Relaxed structures from a DFT study of these cases:
- an O vacancy with added N near the interface of amorphous Al2O3 on amorphous InGa3Zn2O8
- an O vacancy near the interface of amorphous Al2O3 on amorphous InGa3Zn2O8

They can include metastable forms and reference structures, such as a clean host or a free molecule. Learned potentials proposed many of the starting structures, and made any amorphous part.

A periodic cell (Al52Ga30In10O158Zn20), relaxed in r2SCAN:
270
Lattice="11 0 0 0 11 0 0 0 25.3497" pbc="T T T"
O 7.775 9.425 0.115
O 0.259 9.893 0.246
Ga 8.386 3.826 0.273
In 2.544 3.826 0.444
Zn 7.419 0.341 0.585
Zn 3.708 0.521 0.708
O 5.958 7.151 0.757
Ga 3.209 7.216 0.946
Ga 9.493 9.108 0.874
Ga 5.588 5.104 1.048
O 3.73 5.444 1.125
O 8.95 5.414 1.15
O 5.777 3.145 1.181
In 10.951 6.153 1.235
O 1.476 7.754 1.302
O 9.079 2.778 1.633
O 4.948 7.817 1.642
O 3.06 2.176 1.651
Zn 0.001 2.856 1.736
O 0.395 0.954 1.779
O 3.255 9.947 1.805
Zn 1.358 9.742 1.931
O 8.953 10.573 2.05
O 6.193 0.357 2.165
O 9.857 7.803 2.24
O 0.88 4.477 2.279
Ga 5.995 2.105 2.65
Zn 8.318 6.329 2.768
O 5.962 5.521 2.853
Ga 10.217 0.393 3.151
Zn 8.787 3.585 3.333
O 7.415 7.947 3.275
Ga 2.807 2.056 3.446
Ga 5.726 7.354 3.43
In 7.309 10.004 3.378
Ga 3.82 10.01 3.519
O 0.312 9.851 3.61
O 7.267 2.463 3.912
O 4.609 2.611 3.867
O 0.892 6.732 3.93
Ga 10.627 8.074 3.907
Zn 4.698 4.679 4.017
Ga 1.235 4.824 4.072
O 2.883 0.418 4.223
O 5.412 9.475 4.199
O 9.953 1.892 4.261
O 8.738 5.19 4.314
O 1.697 2.968 4.525
O 3.01 5.248 4.826
O 2.954 8.87 4.895
O 8.648 10.683 4.867
O 5.064 7.115 5.129
Zn 1.568 10.319 5.099
Ga 8.231 1.498 5.201
Zn 2.298 7.083 5.275
Ga 5.393 2.44 5.592
O 9.945 7.994 5.581
O 5.854 4.234 5.667
O 0.438 4.692 5.808
Zn 10.617 2.912 5.884
Ga 4.622 8.768 5.938
O 6.535 1.058 5.998
In 7.789 4.947 6.206
O 8.663 2.817 6.513
Zn 4.784 5.807 6.488
Zn 10.621 6.336 6.504
In 2.361 3.868 6.563
O 3.943 2.407 6.744
In 9.047 9.541 6.672
O 0.56 10.29 6.686
O 4.468 10.388 6.888
O 1.437 7.112 7.104
O 6.984 9.117 7.106
O 0.877 2.47 7.438
Ga 6.24 10.783 7.353
O 9.168 5.689 7.512
Zn 1.485 0.636 7.677
O 6.308 5.966 7.687
O 4.194 7.984 7.724
Ga 0.843 8.728 7.72
O 3.578 5.082 7.808
O 8.778 0.172 8.106
O 10.111 8.666 8.372
Ga 4.36 1.897 8.458
In 7.979 2.192 8.503
O 6.057 1.152 8.647
Ga 3.809 9.743 8.597
Zn 2.894 6.706 8.747
O 3.083 0.653 8.848
In 6.173 7.81 8.759
O 2.023 9.349 8.938
Ga 5.433 4.802 9.001
Ga 0.33 2.708 9.229
O 7.094 3.97 9.211
Zn 8.746 5.079 9.269
O 5.437 9.699 9.548
O 9.607 3.186 9.551
O 0.207 0.846 9.722
O 4.462 3.256 9.681
O 1.576 3.944 9.82
Ga 9.53 10.937 9.82
Ga 9.492 7.883 9.898
O 4.827 6.306 9.977
O 7.746 7.387 10.019
Zn 1.835 10.95 10.315
O 9.978 6.197 10.435
Zn 6.228 0.216 10.537
O 8.131 0.984 10.582
O 2.018 6.922 10.574
Ga 3.041 3.345 10.831
O 9.832 9.45 10.965
In 0.703 5.381 11.17
O 2.955 9.802 11.334
O 2.414 1.745 11.513
In 9.078 2.576 11.66
Zn 7.887 6.303 11.728
Ga 4.47 6.344 11.785
Ga 2.174 8.269 11.861
O 10.965 3.481 12.014
O 3.518 4.672 12.048
O 5.286 1.014 12.056
O 8.224 4.456 12.198
O 6.105 6.864 12.442
Zn 3.605 0.209 12.485
O 10.241 1.062 12.828
Ga 1.017 1.571 12.764
Ga 9.863 9.098 12.825
O 3.48 7.45 12.95
O 8.524 7.82 12.994
O 0.635 8.31 13.012
O 0.606 5.612 13.307
Ga 6.164 1.849 13.395
O 1.905 0.083 13.492
Ga 6.761 8.233 13.534
O 8.004 2.103 13.665
O 5.979 3.663 13.688
Al 0.041 4.024 13.726
Zn 4.105 4.104 13.755
O 6.602 10.029 13.782
Al 7.806 4.074 13.864
O 1.26 2.807 14.093
Al 0.7 7.037 14.279
O 9.715 10.009 14.43
Ga 9.433 0.925 14.584
O 9.532 4.01 14.645
O 7.5 5.591 14.836
Al 3.74 7.485 14.772
O 4.21 5.693 15.004
O 5.526 1.357 15.127
O 5.766 7.616 15.087
O 3.34 9.285 15.066
Al 1.985 10.472 15.103
O 2.099 6.775 15.272
Al 6.499 10.85 15.307
O 10.352 7.267 15.364
O 3.312 3.397 15.493
Al 5.874 5.795 15.635
Al 8.786 6.486 15.748
Al 2.566 5.089 15.84
O 8.088 0.357 15.94
O 10.538 1.87 15.944
Al 1.468 2.47 15.851
Al 9.962 8.993 15.922
O 2.332 0.918 16.055
O 0.869 4.254 16.113
O 8.285 8.21 16.102
O 0.687 9.664 16.054
Al 4.824 2.69 16.175
Al 9.851 3.547 16.417
O 5.838 4.133 16.5
O 5.747 9.821 16.497
Al 6.598 8.231 16.724
Al 4.081 9.375 16.676
O 8.137 2.871 17.026
O 9.019 5.178 16.974
O 4.108 7.672 17.019
O 6.694 6.4 17.205
Al 7.34 4.427 17.404
Al 8.065 1.194 17.504
O 2.709 5.273 17.581
O 4.423 1.952 17.694
O 3 10.186 17.703
O 1.633 2.511 17.799
Al 1.209 9.643 17.775
Al 2.799 1.023 17.93
Al 2.889 6.954 18.043
O 10.396 3.466 18.229
Al 1.238 4.329 18.19
O 1.483 7.975 18.217
O 10.279 9.135 18.164
O 6.644 0.605 18.371
O 6.901 8.589 18.448
O 0.225 5.771 18.525
O 1.001 0.203 18.611
O 9.428 0.784 18.564
Al 0.006 1.79 18.562
Al 9.573 5.112 18.907
Al 7.326 6.893 18.938
Al 10.834 7.466 18.93
O 9.076 6.907 19.046
O 7.525 4.88 19.12
Al 5.27 1.597 19.271
Al 6.51 10.1 19.422
Al 9.523 10.203 19.427
O 3.529 0.94 19.695
O 3.497 6.728 19.682
O 4.958 9.32 19.932
O 1.939 4.22 20.004
O 6.089 2.951 20.175
O 0.552 1.885 20.267
O 6.104 6.614 20.252
O 8.025 9.869 20.344
Al 1.092 0.15 20.483
Al 4.727 7.691 20.507
Al 6.268 4.748 20.572
O 9.912 4.823 20.624
O 2.234 9.731 20.599
O 5.87 0.496 20.674
O 0.252 7.544 20.664
Al 3.899 10.522 20.724
Al 2.972 5.432 20.757
O 10.526 10.369 20.836
Al 1.39 3.036 21.223
O 4.457 4.679 21.393
Al 0.142 5.866 21.494
Al 1.771 8.18 21.535
Al 6.83 1.846 21.554
O 8.478 2.664 21.873
O 1.883 6.26 21.861
O 3.687 8.1 21.903
Al 9.014 4.368 22.106
O 7.3 4.999 22.052
Al 7.898 9.927 22.123
O 2.803 2.487 22.23
O 1.167 0.439 22.267
O 0.507 3.996 22.379
O 3.964 10.915 22.499
O 7.684 0.568 22.637
Al 4.26 3.413 22.645
Al 10.78 10.283 22.664
O 5.786 2.561 22.835
O 9.883 6.031 22.765
O 9.305 9.14 22.833
O 6.473 9.309 22.901
O 0.937 8.88 23.036
Al 2.599 0.887 23.078
Al 8.788 1.76 23.451
Al 6.702 5.754 23.519
Al 9.351 7.495 23.532
O 5.171 6.475 23.554
Al 4.078 7.774 23.562
Al 5.274 10.477 23.6
O 10.175 0.649 23.906
O 9.397 3.672 23.966
O 7.701 7.119 24.005
Al 0.163 3.967 24.077
O 4.123 3.442 24.413
O 2.668 7.623 24.55
O 4.862 9.04 24.582
O 2.23 0.521 24.731
Al 5.798 2.55 24.715
Al 6.574 8.359 24.662
O 5.289 0.76 24.839
Al 1.03 8.378 24.776
O 7.63 2.027 24.867
O 6.735 4.604 24.884
O 1.005 5.184 25
O 10.338 7.673 24.982
O 0.7 2.62 25.106
Al 0.508 0.769 25.262
